Relaxed crystal structures

CuH2F4 (P21/c), relaxed in r2SCAN:
{"group": "P2_1/c", "cell": {"a": 4.912, "b": 5.472, "c": 5.475, "beta": 112.71}, "sites": [["Cu", "2a", 0, 0, 0], ["F", "4e", 0.1649, 0.3429, 0.2821], ["F", "4e", 0.3719, 0.8559, 0.2252], ["H", "4e", 0.5786, 0.8603, 0.2095]]}

RbCuF3 (Pbam), relaxed in r2SCAN:
{"group": "Pbam", "cell": {"a": 5.93, "b": 11.852, "c": 3.961}, "sites": [["Rb", "4g", 0.2832, 0.3724, 0], ["Cu", "4h", 0.2761, 0.1204, 0.5], ["F", "4g", 0.2897, 0.123, 0], ["F", "2b", 0, 0, 0.5], ["F", "2d", 0.5, 0, 0.5], ["F", "4h", 0.5666, 0.2598, 0.5]]}

KCuF3 (P4/mbm), relaxed in r2SCAN:
{"group": "P4/mbm", "cell": {"a": 5.827, "c": 3.907}, "sites": [["K", "2a", 0, 0, 0], ["Cu", "2c", 0, 0.5, 0.5], ["F", "2d", 0, 0.5, 0], ["F", "4h", 0.2288, 0.7288, 0.5]]}

CuAlF5 (Pmmm), relaxed in r2SCAN:
{"group": "Pmmm", "cell": {"a": 3.649, "b": 3.551, "c": 6.142}, "sites": [["Al", "1a", 0, 0, 0], ["F", "1b", 0.5, 0, 0], ["F", "1e", 0, 0.5, 0], ["F", "2q", 0, 0, 0.2923], ["Cu", "1g", 0, 0.5, 0.5], ["F", "1h", 0.5, 0.5, 0.5]]}

CuAlF5 (P2/m), relaxed in r2SCAN:
{"group": "P2/m", "cell": {"a": 3.587, "b": 3.662, "c": 6.245, "beta": 96.69}, "sites": [["Al", "1a", 0, 0, 0], ["F", "1b", 0, 0.5, 0], ["F", "1d", 0.5, 0, 0], ["F", "2m", 0.0538, 0, 0.2892], ["Cu", "1g", 0.5, 0, 0.5], ["F", "1h", 0.5, 0.5, 0.5]]}

CuAlF5 (Pmma), relaxed in r2SCAN:
{"group": "Pmma", "cell": {"a": 7.183, "b": 3.549, "c": 6.107}, "sites": [["Al", "2a", 0, 0, 0], ["F", "2e", 0.25, 0, 0.9675], ["F", "2b", 0, 0.5, 0], ["F", "4i", 0.0286, 0, 0.2932], ["Cu", "2d", 0, 0.5, 0.5], ["F", "2f", 0.25, 0.5, 0.5622]]}
